Relaxed structures: amorphous SiO2/HfO2 with an oxide layer of 75% Cs and 25% Y

Each slab has the added oxide between SiO2 below and HfO2 above. Learned potentials melted, quenched and relaxed it. DFT then relaxed only its middle, for up to 12 steps.

A slab (Cs6Hf24O102Si24Y2), relaxed in r2SCAN:
158
Lattice="10.5 0 0 0 10.5 0 0 0 30" pbc="T T F"
O 6.726 3.791 5.014
O 4.233 2.712 5.084
O 1.91 1.123 5.474
O 9.252 4.657 5.51
Si 5.255 3.833 5.699
O 4.84 5.424 5.678
O 0.233 6.815 5.827
O 0.331 9.541 5.849
Si 3.357 1.663 6
Si 7.985 3.82 6.042
O 4.16 0.255 6.228
O 8.543 8.26 6.303
O 8.288 2.269 6.361
Si 10.364 5.351 6.466
Si 10.164 8.204 6.462
Si 1.011 0.326 6.575
O 1.026 4.237 6.609
O 6.202 9.382 6.702
O 4.175 7.852 6.834
Si 4.406 6.244 7.044
Si 4.647 9.438 7.081
O 10.489 1.35 7.28
O 2.946 2.609 7.281
O 5.408 3.419 7.296
O 7.623 4.59 7.432
O 3.037 5.492 7.435
Si 7.622 9.087 7.356
Si 8.918 1.454 7.599
Si 2.288 4.052 7.61
O 8.337 10.475 7.693
O 1.908 10.267 7.799
O 9.9 5.67 7.998
O 10.433 8.205 8.076
Si 6.268 4.406 8.285
O 5.475 5.844 8.252
O 4.267 9.809 8.622
O 7.386 8.302 8.741
O 8.599 2.178 8.996
Si 10.288 6.881 9.004
O 2.021 4.062 9.201
Si 2.79 10.042 9.155
O 6.425 3.627 9.66
O 1.099 6.425 9.793
O 2.779 0.889 10.063
O 2.474 8.757 10.075
Si 7.818 2.981 10.188
O 9.281 6.998 10.236
Si 6.641 8.207 10.235
Si 2.133 5.297 10.264
O 5.049 8.189 10.337
O 3.455 6.194 10.455
O 8.535 4.346 10.777
O 7.003 6.765 10.96
Si 3.585 7.781 10.967
O 7.131 9.595 11.018
Si 3.674 1.562 11.243
O 4.064 3.175 11.171
O 7.492 1.8 11.257
Si 8.442 6.001 11.259
O 5.031 0.726 11.487
Cs 10.393 9.822 11.564
O 1.795 4.516 11.675
Si 6.632 0.453 11.867
O 2.544 1.901 12.431
Si 2.937 3.543 12.354
O 3.373 8.001 12.496
O 8.867 6.061 12.76
O 6.92 0.371 13.402
Cs 10.111 3.287 13.47
Cs 6.355 3.672 13.489
O 3.413 4.135 13.721
Cs 5.949 7.671 14.202
Cs 0.075 7.352 14.815
O 2.33 1.964 15.609
O 10.169 1.127 15.73
Y 3.044 4.014 15.852
O 5.169 4.59 15.908
O 8.562 4.599 15.911
O 1.037 4.838 15.894
Cs 4.721 0.331 16.292
Si 1.119 1.292 16.44
Y 8.252 0.681 16.788
O 7.254 9.262 16.766
O 7.057 2.451 17.03
Hf 6.766 4.698 17.017
Hf 10.088 4.204 17.088
O 6.795 6.689 17.217
O 1.589 10.391 17.156
O 0.807 2.513 17.582
Si 7.125 8.117 17.938
O 0.219 5.39 18.538
O 8.502 4.172 18.618
O 5.748 4.121 18.674
O 8.564 8.029 18.689
O 3.318 1.192 18.83
O 8.778 1.254 18.754
O 3.201 7.904 18.81
O 2.853 4.508 18.911
O 5.954 8.505 19.017
Hf 2.183 9.781 19.006
Hf 7.085 2.58 19.22
O 6.074 0.84 19.261
Hf 1.96 2.673 19.362
Hf 1.786 6.429 19.423
O 0.784 8.363 19.415
O 1.039 0.652 19.918
Hf 4.646 7.84 20.331
O 0.35 3.079 20.395
Hf 4.614 4.546 20.352
Hf 9.565 4.716 20.363
Hf 9.52 7.96 20.405
Hf 4.588 1.158 20.453
Hf 9.709 1.16 20.486
O 5.646 6.18 20.492
O 3.543 9.782 20.738
O 5.715 2.862 20.788
O 0.428 6.264 20.829
O 3.204 2.778 20.938
O 8.401 2.809 20.902
O 3.166 6.282 20.896
O 8.413 6.298 20.925
O 8.851 9.83 20.93
O 4.424 1.065 22.571
O 9.674 1.062 22.572
O 4.423 4.555 22.573
O 9.671 4.553 22.573
O 4.42 8.058 22.568
O 9.67 8.053 22.57
O 1.896 1.055 22.772
O 7.145 1.056 22.766
O 1.894 4.553 22.773
O 7.144 4.555 22.769
O 1.891 8.051 22.766
O 7.143 8.056 22.76
Hf 3.011 2.805 23.06
Hf 8.26 2.806 23.056
Hf 3.006 6.303 23.056
Hf 8.257 6.305 23.052
Hf 3.005 9.803 23.053
Hf 8.258 9.806 23.052
Hf 0.422 1.052 24.159
Hf 5.672 1.054 24.156
Hf 0.42 4.55 24.161
Hf 5.672 4.555 24.159
Hf 0.419 8.049 24.157
Hf 5.671 8.055 24.152
O 4.378 2.808 24.535
O 9.627 2.805 24.534
O 4.375 6.309 24.527
O 9.623 6.302 24.529
O 4.375 9.809 24.525
O 9.623 9.806 24.526
O 1.57 2.801 24.585
O 6.819 2.804 24.579
O 1.565 6.302 24.584
O 6.816 6.308 24.578
O 1.564 9.797 24.579
O 6.816 9.803 24.577

A slab (Cs6Hf24O102Si24Y2), relaxed in r2SCAN:
158
Lattice="10.5 0 0 0 10.5 0 0 0 31" pbc="T T F"
O 2.177 1.953 5.362
O 4.917 3.121 5.624
O 10.025 1.533 5.78
O 7.594 2.522 5.876
O 1.139 9.95 5.882
O 7.888 10.375 6.009
Si 1.027 1.058 6.14
Si 3.613 2.255 6.135
O 4.228 0.771 6.309
Si 8.544 1.323 6.425
O 7.317 7.693 6.406
Si 6.32 3.353 6.461
O 6.665 4.953 6.468
O 0.892 7.412 6.621
O 9.104 5.886 6.742
O 3.289 8.769 6.76
Si 1.653 8.799 6.929
O 0.946 4.78 6.963
Si 7.544 6.204 7.049
Si 7.343 9.203 7.009
Si 0.102 6.146 7.27
Si 4.272 9.977 7.279
O 3.107 3.1 7.435
O 5.803 9.532 7.401
O 1.308 1.248 7.746
O 6.145 2.661 7.939
Si 2.081 4.221 7.97
O 8.712 1.345 8.069
O 3.034 5.487 8.326
O 8.376 9.32 8.289
O 1.35 9.315 8.471
O 7.179 6.339 8.628
O 3.615 0.023 8.664
Si 2.012 0.276 8.857
O 10.498 6.438 8.85
Si 8.544 0.18 9.193
O 1.407 3.811 9.385
O 5.281 4.448 9.448
Si 5.914 2.965 9.528
Si 4.067 5.464 9.561
O 4.718 6.919 9.625
Si 6.334 7.02 9.857
O 7.176 0.487 9.999
O 6.44 8.609 9.973
O 4.775 1.985 10.179
O 1.736 0.887 10.319
O 9.663 10.364 10.311
Si 10.008 6.296 10.386
O 7.162 3 10.563
O 9.545 7.793 10.676
Si 1.737 4.463 10.833
O 8.832 5.285 10.8
O 3.242 5.074 10.909
Si 6.702 9.799 10.997
O 0.818 5.737 11.22
O 6.637 6.48 11.329
Si 9.441 9.181 11.452
Si 4.78 1.346 11.674
O 5.341 10.301 11.713
Si 1.792 1.599 11.785
O 1.603 3.226 11.844
O 7.916 9.428 12.007
Si 7.889 5.762 12.123
Si 7.192 2.913 12.232
O 3.301 1.286 12.3
Cs 3.098 8.185 12.368
O 0.119 9.153 12.529
O 5.714 2.26 12.598
O 7.155 4.442 12.748
O 0.681 1.111 12.804
O 8.296 2.138 13.055
O 8.732 6.519 13.184
Si 0.496 10.227 13.718
Cs 10.256 4.264 14.209
O 1.859 9.937 14.461
O 9.811 10.377 14.774
Cs 4.275 3.05 15.101
Y 8.323 1.477 15.255
O 6.516 1.469 16.15
Hf 0.987 0.319 16.488
O 10.031 1.852 16.517
O 2.709 1.303 16.619
Cs 4.171 9.132 16.927
Cs 1.026 6.437 17.019
O 0.896 9.041 17.046
Cs 8.346 8.584 17.287
O 4.397 3.508 17.876
O 8.27 3.583 17.863
Y 6.384 2.104 18.326
O 1.234 3.433 18.258
O 1.001 0.859 18.542
Hf 2.93 2.075 18.523
O 4.558 0.819 18.627
O 8.252 0.885 18.591
Hf 9.818 2.309 18.596
O 6.254 6.372 19.128
O 9.387 6.604 19.125
O 2.759 6.107 19.311
Hf 4.696 4.87 19.409
Hf 8.107 4.99 19.376
O 6.343 9.289 19.747
O 6.373 3.863 19.779
O 2.852 9.231 19.775
O 9.814 3.964 19.905
O 9.785 9.345 19.884
Hf 1.379 4.449 20
O 3.168 3.615 20.126
Hf 1.074 10.325 20.395
Hf 4.611 10.334 20.429
Hf 8.055 10.412 20.43
O 2.768 1.204 20.51
O 9.889 1.394 20.546
O 6.345 1.233 20.63
Hf 2.804 7.45 20.935
Hf 6.317 7.445 20.938
Hf 9.751 7.502 20.943
O 4.608 5.852 21.215
O 8.022 5.876 21.23
O 0.991 5.973 21.235
O 4.581 8.424 21.369
O 1.073 8.464 21.356
O 8.023 8.48 21.416
O 1.123 3.329 21.881
O 8.099 3.221 22.137
O 4.619 3.181 22.223
O 1.066 0.701 22.335
O 4.5 0.652 22.325
O 8.178 0.692 22.349
Hf 2.881 2.214 22.466
Hf 6.365 2.245 22.523
Hf 9.826 2.234 22.504
O 2.817 6.697 22.957
O 6.319 6.696 22.951
O 9.832 6.692 22.956
Hf 1.089 5.159 23.155
Hf 4.589 5.162 23.154
Hf 8.094 5.16 23.153
O 2.822 9.267 23.633
O 6.328 9.268 23.622
O 9.822 9.263 23.636
O 2.838 4.173 23.652
O 6.339 4.176 23.651
O 9.838 4.169 23.661
Hf 1.068 10.365 24.181
Hf 4.569 10.368 24.171
Hf 8.07 10.367 24.182
O 2.828 1.203 24.336
O 6.326 1.203 24.338
O 9.829 1.199 24.354
Hf 2.825 7.599 24.762
Hf 6.326 7.604 24.757
Hf 9.828 7.595 24.764
O 1.079 6.345 24.901
O 4.579 6.348 24.894
O 8.079 6.351 24.892
O 1.074 8.785 25.482
O 4.581 8.79 25.474
O 8.068 8.788 25.482

A slab (Cs6Hf24O102Si24Y2), relaxed in r2SCAN:
158
Lattice="10.5 0 0 0 10.5 0 0 0 30" pbc="T T F"
O 7.251 0.693 5.191
O 0.292 7.362 5.222
O 4.544 0.043 5.275
O 1.915 9.595 5.347
O 9.718 9.804 5.307
O 3.735 7.748 5.416
O 0.119 4.393 5.64
O 5.562 2.706 5.665
Si 5.759 1.071 5.828
Si 0.486 8.895 5.792
Si 3.477 9.357 5.797
Si 8.717 0.44 5.923
O 9.642 1.796 5.921
O 4.323 5.068 5.921
Si 0.344 5.976 6.119
Si 3.5 6.407 6.378
Si 5.507 4.121 6.537
Si 10.071 3.192 6.634
O 1.92 6.02 6.596
O 6.832 5.11 6.668
O 9.479 6.137 7.048
O 5.866 0.78 7.425
O 8.721 3.647 7.399
O 0.529 8.757 7.426
O 3.595 9.379 7.426
O 8.28 10.356 7.395
Si 8.234 5.179 7.536
O 4.152 6.838 7.805
O 6.113 8.684 7.811
O 0.654 3.058 7.85
O 5.189 3.599 8.045
Si 6.819 10.139 8.078
Si 4.563 8.34 8.229
O 0.574 0.648 8.422
Si 0.458 9.596 8.798
O 8.056 5.533 9.087
Si 0.212 2.26 9.255
Si 5.294 3.073 9.594
O 1.747 8.941 9.582
O 7.104 10.457 9.649
O 9.687 9.058 9.685
O 6.771 2.487 9.77
O 10.267 4.001 9.83
Cs 2.278 5.429 9.842
O 4.532 8.535 9.825
O 9.272 1.658 9.866
O 4.089 2.018 9.988
Si 9.201 5.12 10.201
Si 7.76 1.325 10.278
O 1.474 2.261 10.32
O 9.967 6.537 10.608
O 5.176 4.264 10.695
Si 2.817 1.68 10.969
Si 9.734 8.12 11.022
Si 1.937 9.14 11.159
O 2.554 0.12 11.36
O 8.296 4.489 11.366
Si 4.546 8.136 11.406
O 4.925 6.586 11.5
O 2.965 8.107 11.828
O 7.632 1.163 11.918
O 0.533 8.741 11.87
O 8.529 8.284 12.025
Si 5.212 5.131 12.077
O 3.031 2.322 12.443
O 5.333 9.085 12.388
Si 8.05 4.747 12.92
O 5.588 2.465 13.024
O 6.524 5.279 13.013
O 4.068 4.561 13.095
Y 7.244 9.432 13.246
Si 7.106 1.956 13.301
Si 4.104 2.957 13.512
O 9.164 5.716 13.49
O 8.046 3.253 13.621
Cs 0.617 3.544 14.306
O 7.16 0.819 14.4
Cs 2.785 10.001 14.441
Hf 9.511 7.294 14.75
O 7.878 8.295 14.923
O 3.725 2.584 15.006
O 0.588 8.325 15.411
O 9.627 6.022 16.131
O 0.925 1.403 16.167
Cs 6.581 4.25 16.779
O 9.525 3.305 17.026
Y 2.734 2.192 17.08
Cs 6.342 10.13 17.101
O 1.828 4.29 17.237
Hf 0.826 8.769 17.372
O 2.453 9.875 17.499
Hf 10.06 1.461 17.607
O 9.801 9.908 17.616
Hf 10.227 5.002 17.715
O 0.782 6.892 18.191
O 4.205 3.499 18.419
O 8.158 1.43 18.558
O 8.497 5.615 18.575
O 4.069 1.072 18.665
O 4.228 6.299 18.677
O 1.02 1.987 18.878
Hf 2.851 4.856 18.876
Hf 2.879 10.133 19.515
O 0.824 4.877 19.614
O 1.239 8.876 19.696
O 4.441 8.989 19.791
Cs 8.172 9.014 20.049
O 6.611 3.663 20.055
Hf 4.459 2.363 20.174
Hf 0.831 6.966 20.239
Hf 7.934 2.067 20.363
Hf 7.905 5.184 20.372
Hf 4.541 7.167 20.37
O 2.795 3.586 20.525
O 9.292 3.68 20.482
Hf 0.738 2.95 20.657
O 2.829 1.091 20.915
O 6.125 1.248 20.89
O 2.695 6.463 20.86
O 6.344 6.505 20.871
O 9.801 1.327 20.966
O 9.553 6.545 20.955
O 0.951 4.898 22.571
O 4.45 4.896 22.569
O 7.947 4.899 22.572
O 0.952 10.149 22.569
O 4.449 10.145 22.57
O 7.947 10.148 22.567
O 0.951 2.175 22.764
O 4.449 2.172 22.765
O 7.949 2.174 22.764
O 0.949 7.423 22.763
O 4.449 7.421 22.764
O 7.949 7.423 22.764
Hf 2.699 1.058 23.055
Hf 6.199 1.058 23.055
Hf 9.699 1.061 23.051
Hf 2.698 6.307 23.053
Hf 6.198 6.307 23.055
Hf 9.698 6.309 23.055
Hf 0.951 3.644 24.155
Hf 4.45 3.642 24.153
Hf 7.949 3.643 24.155
Hf 0.95 8.894 24.151
Hf 4.449 8.891 24.154
Hf 7.949 8.894 24.151
O 2.7 4.935 24.526
O 6.197 4.934 24.527
O 9.699 4.937 24.528
O 2.699 10.184 24.527
O 6.2 10.185 24.526
O 9.698 10.187 24.521
O 2.699 2.494 24.582
O 6.2 2.494 24.581
O 9.699 2.495 24.579
O 2.698 7.743 24.578
O 6.199 7.743 24.58
O 9.699 7.746 24.579

A slab (Cs6Hf24O102Si24Y2), relaxed in r2SCAN:
158
Lattice="10.5 0 0 0 10.5 0 0 0 30" pbc="T T F"
O 6.674 5.241 5.232
O 9.338 4.465 5.373
O 5.724 2.921 5.476
O 8.583 6.984 5.462
O 5.652 0.36 5.606
O 0.932 2.723 5.749
O 3.814 4.537 5.687
O 0.122 8.522 5.704
O 7.84 9.416 5.7
O 1.144 0.239 5.947
Si 5.435 4.437 5.931
Si 8.158 5.497 5.862
O 5.369 8.294 5.852
O 3.397 1.702 6.04
O 3.029 6.829 6.069
Si 9.041 8.372 6.118
Si 5.002 1.686 6.222
Si 0.051 3.935 6.327
Si 6.322 9.556 6.266
Si 1.845 1.586 6.449
O 1.177 5.092 6.549
Si 2.759 5.348 6.65
O 2.973 9.179 6.593
Si 1.333 9.261 6.551
Si 4.019 7.942 6.684
O 5.596 4.886 7.493
O 8.157 5.403 7.489
O 9.838 3.473 7.721
O 8.956 8.503 7.74
O 5.412 1.902 7.768
O 6.14 9.698 7.884
O 1.737 1.59 8.069
O 4.577 7.365 8.121
O 0.969 8.95 8.107
O 3.217 5.222 8.233
Si 8.679 4.283 8.54
Si 4.744 5.787 8.546
O 9.903 0.354 8.802
Si 9.995 9.21 8.752
O 7.448 3.324 8.998
Si 6.118 2.328 9.144
Si 0.684 1.297 9.283
Si 6.563 9.828 9.49
O 9.202 5.187 9.743
O 6.561 0.938 9.847
O 8.043 9.311 9.927
O 0.195 2.7 10.006
O 4.873 2.966 10.014
O 5.404 5.668 9.982
O 10.186 8.444 10.158
O 1.623 0.628 10.455
O 5.542 9.01 10.475
O 2.381 3.961 11.008
Si 3.877 3.255 11.271
Si 0.811 3.455 11.316
Si 8.969 5.45 11.309
Cs 2.384 7.762 11.289
Si 8.911 8.632 11.296
Si 5.87 5.448 11.527
O 7.428 4.917 11.689
O 9.061 6.97 11.752
O 10.238 4.546 11.916
Si 2.003 1.078 11.984
O 3.493 1.828 11.995
O 4.808 4.326 12.138
Si 5.887 8.568 12.063
O 5.675 6.881 12.214
O 7.486 8.799 12.243
O 9.79 9.633 12.28
O 0.991 2.295 12.437
O 1.818 10.302 12.925
O 5.031 9.256 13.163
Cs 7.78 1.311 13.504
Si 0.325 9.733 13.559
O 0.542 8.286 14.201
O 10.296 0.408 14.488
Cs 7.901 7.7 14.866
Cs 3.901 0.474 15.295
Cs 0.243 4.249 15.619
Cs 4.812 5.707 15.944
Y 0.797 7.859 16.42
Y 10.38 0.777 16.637
O 1.776 2.205 16.615
O 8.629 2.238 16.586
O 2.148 6.167 16.613
O 2.012 9.483 16.706
O 9.231 9.305 16.755
O 6.825 7.527 18.217
O 3.893 4.131 18.303
O 6.7 4.329 18.276
O 3.811 0.691 18.406
Hf 8.067 2.651 18.445
O 1.368 4.223 18.431
O 9.354 7.371 18.448
O 3.962 7.692 18.374
O 1.183 0.605 18.488
Hf 2.421 2.439 18.451
O 9.234 4.336 18.451
Hf 8.203 9.146 18.515
O 8.944 0.659 18.618
Hf 2.543 5.9 18.634
O 1.437 7.706 18.559
Hf 2.529 9.467 18.712
Hf 7.872 5.893 18.938
O 6.339 2.176 19.473
O 6.36 9.654 19.456
Hf 5.191 4.14 19.833
Hf 5.279 7.727 19.817
Hf 5.085 0.695 19.969
Hf 0.072 4.174 20.015
Hf 10.432 0.688 20.052
O 1.131 2.402 20.14
Hf 0.101 7.629 20.086
O 6.375 5.948 20.242
O 1.19 5.906 20.26
O 3.905 5.876 20.308
O 1.142 9.447 20.294
O 3.936 2.467 20.424
O 9.094 2.514 20.377
O 9.092 9.252 20.364
O 3.931 9.383 20.412
O 9.137 5.909 20.528
O 5.035 0.653 22.096
O 10.286 0.662 22.101
O 5.029 4.157 22.092
O 10.28 4.171 22.098
O 5.036 7.652 22.099
O 10.288 7.676 22.108
O 2.505 0.66 22.293
O 7.755 0.661 22.297
O 2.5 4.16 22.284
O 7.752 4.166 22.291
O 2.506 7.662 22.296
O 7.758 7.665 22.303
Hf 3.616 2.411 22.573
Hf 8.865 2.415 22.578
Hf 3.62 5.909 22.575
Hf 8.87 5.915 22.587
Hf 3.621 9.41 22.58
Hf 8.874 9.415 22.592
Hf 1.032 0.664 23.686
Hf 6.281 0.658 23.684
Hf 1.032 4.163 23.681
Hf 6.278 4.159 23.68
Hf 1.038 7.665 23.691
Hf 6.283 7.657 23.688
O 2.175 2.414 24.103
O 4.981 2.41 24.05
O 7.423 2.411 24.103
O 10.232 2.422 24.052
O 2.182 5.909 24.102
O 4.985 5.902 24.053
O 7.427 5.908 24.112
O 10.239 5.919 24.061
O 2.181 9.415 24.108
O 4.986 9.406 24.058
O 7.427 9.411 24.114
O 10.237 9.423 24.072

A slab (Cs6Hf24O102Si24Y2), relaxed in r2SCAN:
158
Lattice="10.5 0 0 0 10.5 0 0 0 30" pbc="T T F"
O 9.456 5.36 5.269
O 6.75 5.894 5.29
O 4.896 7.964 5.265
O 4.37 0.25 5.565
O 0.571 7.324 5.565
O 1.628 4.806 5.651
O 4.18 5.397 5.723
O 2.514 9.02 5.666
Si 5.356 6.507 5.884
O 6.089 2.103 6.032
O 3.513 2.834 6.01
Si 0.357 5.767 6.004
Si 4.083 9.208 5.989
O 0.042 10.028 6.019
Si 8.049 5.33 6.096
Si 1.043 8.726 6.226
Si 3.06 4.377 6.324
Si 4.574 1.642 6.383
O 7.927 3.803 6.604
O 8.487 1.21 6.801
Si 7.349 2.369 7.012
Si 9.803 0.37 7.223
O 8.207 6.273 7.416
O 5.62 6.753 7.466
O 0.142 5.611 7.625
O 4.476 9.098 7.57
O 1.114 8.47 7.818
O 0.369 1.413 7.928
O 2.906 4.525 7.947
O 4.504 1.344 7.988
Si 4.758 7.742 8.404
O 9.441 9.755 8.352
O 6.78 2.412 8.549
Si 9.351 6.058 8.53
O 3.315 7.041 8.57
Si 0.017 8.71 8.976
Si 5.49 1.674 9.239
Si 2.888 5.61 9.19
O 9.604 7.41 9.358
Si 0.724 1.685 9.505
O 8.962 4.902 9.617
O 0.491 3.272 9.813
O 5.395 8.125 9.826
O 2.19 1.277 9.951
O 1.501 5.914 10.033
O 6.249 0.524 10.127
O 10.052 0.921 10.336
O 4.428 2.312 10.29
O 0.883 9.073 10.272
O 3.974 5.325 10.392
Si 9.765 3.887 10.658
O 3.717 10.063 10.828
Si 3.452 1.197 11.102
Si 4.674 8.822 11.136
O 8.873 2.798 11.419
Cs 7.431 6.616 11.455
Si 1.059 5.981 11.607
Si 6.244 0.426 11.776
Si 9.266 1.032 11.768
O 10.364 4.901 11.824
O 3.851 7.623 11.837
Si 0.397 9.001 11.812
Si 3.908 5.972 11.912
O 9.453 9.692 11.991
O 0.414 7.385 12.147
O 5.956 9.296 12.052
O 7.696 0.859 12.34
O 4.965 1.18 12.39
O 2.493 1.586 12.415
O 2.384 5.605 12.485
O 5.061 5.532 12.885
O 1.405 9.732 12.855
O 10.364 1.406 12.969
Si 1.355 0.82 13.307
Cs 4.043 3.282 14.165
Cs 8.498 3.155 14.544
Cs 8.7 8.254 14.543
O 1.655 0.951 14.87
Cs 4.628 7.229 15.359
Cs 4.31 0.246 15.949
O 9.259 0.761 15.944
O 6.693 9.387 16.124
Y 0.704 10.48 16.628
O 6.536 1.952 16.91
Hf 7.703 0.295 16.982
O 9.928 8.798 17.076
O 2.294 9.004 17.176
O 0.882 1.337 18.51
O 4.607 4.067 18.473
O 8.071 3.971 18.624
O 0.832 4.095 18.607
O 4.546 6.814 18.595
O 4.503 1.496 18.722
O 7.91 6.812 18.676
O 4.639 9.307 18.704
O 7.796 9.392 18.661
O 8.254 1.416 18.751
Hf 6.203 2.8 18.78
O 0.975 7.042 18.777
Hf 9.598 8.004 18.808
Hf 2.867 8.091 18.802
Y 2.748 2.896 18.888
Hf 9.735 2.938 19.125
Hf 6.221 8.121 19.131
Hf 4.509 5.421 20.146
O 2.573 9.591 20.121
O 9.915 9.579 20.076
Hf 4.5 0.201 20.207
Hf 7.973 5.404 20.21
Hf 1 5.544 20.198
Hf 8.002 0.174 20.293
Hf 1.012 0.329 20.303
O 6.246 4.31 20.374
O 2.75 4.403 20.385
O 6.316 1.568 20.564
O 9.733 4.314 20.567
O 2.792 6.872 20.648
O 6.257 9.531 20.614
O 2.709 1.572 20.697
O 9.8 1.61 20.735
O 6.227 6.831 20.688
O 9.692 6.822 20.661
O 1 0.447 22.347
O 4.51 0.447 22.348
O 1 5.697 22.347
O 4.507 5.698 22.349
O 8.001 0.445 22.351
O 8 5.694 22.351
O 0.999 2.97 22.54
O 4.502 2.972 22.541
O 7.999 2.97 22.547
O 1.002 8.222 22.539
O 4.504 8.222 22.542
O 8.002 8.221 22.545
Hf 2.751 1.858 22.831
Hf 6.25 1.855 22.836
Hf 9.749 1.855 22.833
Hf 2.752 7.108 22.831
Hf 6.253 7.105 22.834
Hf 9.751 7.106 22.832
Hf 1.001 4.442 23.929
Hf 4.502 4.441 23.931
Hf 8 4.441 23.934
Hf 1.003 9.692 23.929
Hf 4.505 9.692 23.931
Hf 8.003 9.691 23.934
O 2.753 0.484 24.299
O 6.252 0.482 24.309
O 9.752 0.483 24.306
O 2.75 5.734 24.3
O 6.251 5.732 24.308
O 9.749 5.734 24.305
O 2.749 3.294 24.355
O 6.248 3.291 24.361
O 9.752 3.293 24.358
O 2.752 8.544 24.356
O 6.253 8.54 24.36
O 9.754 8.543 24.357

A slab (Cs6Hf24O102Si24Y2), relaxed in r2SCAN:
158
Lattice="10.5 0 0 0 10.5 0 0 0 30" pbc="T T F"
O 3.771 7.743 5.178
O 9.585 5.311 5.282
O 9.465 2.635 5.405
O 9.933 0.17 5.456
O 1.26 6.575 5.455
O 5.697 9.625 5.459
O 1.648 9.165 5.556
O 7.476 1.032 5.819
O 9.752 8.157 5.835
O 6.062 6.858 5.949
Si 2.315 7.725 5.875
Si 10.224 6.617 6.02
Si 5.131 8.196 5.965
Si 9.016 1.282 6.173
O 4.958 1.707 6.156
Si 9.757 3.975 6.21
Si 0.182 9.459 6.172
Si 6.038 0.501 6.282
O 5.662 4.224 6.524
O 0.708 3.971 6.927
Si 4.71 3.021 7.094
O 3.136 3.356 7.122
Si 5.891 5.716 7.124
O 8.655 4.036 7.399
O 2.402 7.455 7.485
O 4.741 8.423 7.536
O 9.818 6.382 7.591
O 0.458 9.829 7.748
O 6.136 0.165 7.841
O 9.345 1.273 7.793
Si 1.774 3.389 7.992
O 4.539 5.926 8.015
O 7.151 5.95 8.112
Si 8.667 5.42 8.232
Si 3.788 7.325 8.291
O 1.317 1.88 8.423
Si 0.189 0.711 8.582
O 5.104 2.772 8.638
O 1.924 4.165 9.4
Si 6.324 10.428 9.425
O 8.898 5.337 9.833
O 3.59 7.773 9.814
O 7.386 9.266 9.831
O 6.816 1.377 10.036
Si 5.95 2.747 10
O 4.88 10.082 10.066
O 0.041 0.468 10.155
O 6.673 4.156 10.191
Cs 0.759 7.04 10.532
O 2.35 9.97 10.634
Si 3.742 9.147 10.723
O 6.93 6.804 10.763
Si 7.626 5.305 10.919
Si 1.708 3.679 10.991
O 2 2.066 11.117
Si 1.319 0.598 11.185
Si 7.41 8.3 11.173
O 4.975 2.631 11.324
O 0.437 4.232 11.669
O 3.058 4.374 11.756
O 8.9 8.194 11.833
O 3.97 8.652 12.213
Si 4.426 3.793 12.265
O 6.513 9.046 12.267
O 7.816 4.952 12.431
O 0.797 0.3 12.649
Si 5.233 8.753 13.308
Cs 7.434 1.592 13.405
Si 9.303 8.208 13.444
O 0.476 8.239 13.49
O 5.105 4.135 13.596
O 5.465 7.32 13.992
O 9.264 9.778 14.017
Si 0.461 9.883 13.973
O 8.566 7.118 14.313
O 5.05 10 14.257
Cs 0.174 4.754 14.426
Y 6.826 5.631 14.418
O 8.081 3.863 15.237
O 1.254 10.345 15.216
Cs 3.648 1.706 15.56
Cs 3.016 8.267 16.041
Cs 7.133 9.154 16.178
O 6.238 5.371 16.621
O 6.27 1.907 16.959
Hf 7.287 3.623 16.96
O 8.424 2.546 18.421
O 4.316 10.252 18.447
O 1.09 4.962 18.52
O 7.897 4.955 18.48
O 4.323 4.986 18.612
O 1.118 7.533 18.586
O 4.392 7.473 18.565
O 7.764 7.576 18.56
O 0.909 10.254 18.606
O 7.902 10.463 18.611
O 0.958 2.21 18.654
O 4.222 2.23 18.701
Hf 5.984 0.972 18.8
Hf 6.114 6.16 18.787
Y 9.725 6.251 18.834
Hf 9.72 0.95 19.019
Hf 2.605 0.915 19.099
Hf 2.676 6.139 19.088
Hf 0.937 3.619 20.119
Hf 4.417 3.621 20.145
Hf 0.901 8.825 20.136
Hf 4.428 8.805 20.113
Hf 7.867 8.882 20.113
Hf 8.018 3.63 20.153
O 6.202 4.722 20.265
O 6.097 9.958 20.279
O 6.247 2.198 20.422
O 9.707 4.706 20.374
O 2.683 9.95 20.447
O 9.647 9.977 20.394
O 2.667 4.721 20.524
O 9.661 2.168 20.628
O 2.696 7.438 20.639
O 6.122 7.424 20.56
O 9.679 7.511 20.576
O 2.622 2.195 20.654
O 0.915 3.342 22.265
O 4.421 3.341 22.259
O 7.92 3.342 22.262
O 0.92 8.593 22.275
O 4.422 8.594 22.276
O 7.924 8.596 22.277
O 0.92 0.815 22.463
O 4.42 0.814 22.462
O 7.92 0.815 22.47
O 0.922 6.067 22.463
O 4.421 6.067 22.459
O 7.921 6.07 22.464
Hf 2.67 1.931 22.745
Hf 6.17 1.93 22.747
Hf 9.669 1.933 22.751
Hf 2.672 7.184 22.756
Hf 6.171 7.185 22.756
Hf 9.671 7.185 22.757
Hf 0.92 4.596 23.849
Hf 4.42 4.594 23.844
Hf 7.918 4.594 23.848
Hf 0.92 9.849 23.858
Hf 4.42 9.848 23.859
Hf 7.92 9.847 23.862
O 2.671 3.303 24.215
O 6.169 3.3 24.216
O 9.666 3.302 24.223
O 2.67 8.555 24.229
O 6.172 8.552 24.231
O 9.673 8.555 24.233
O 2.67 0.498 24.28
O 6.167 0.496 24.283
O 9.671 0.498 24.284
O 2.672 5.743 24.277
O 6.168 5.742 24.277
O 9.67 5.743 24.277
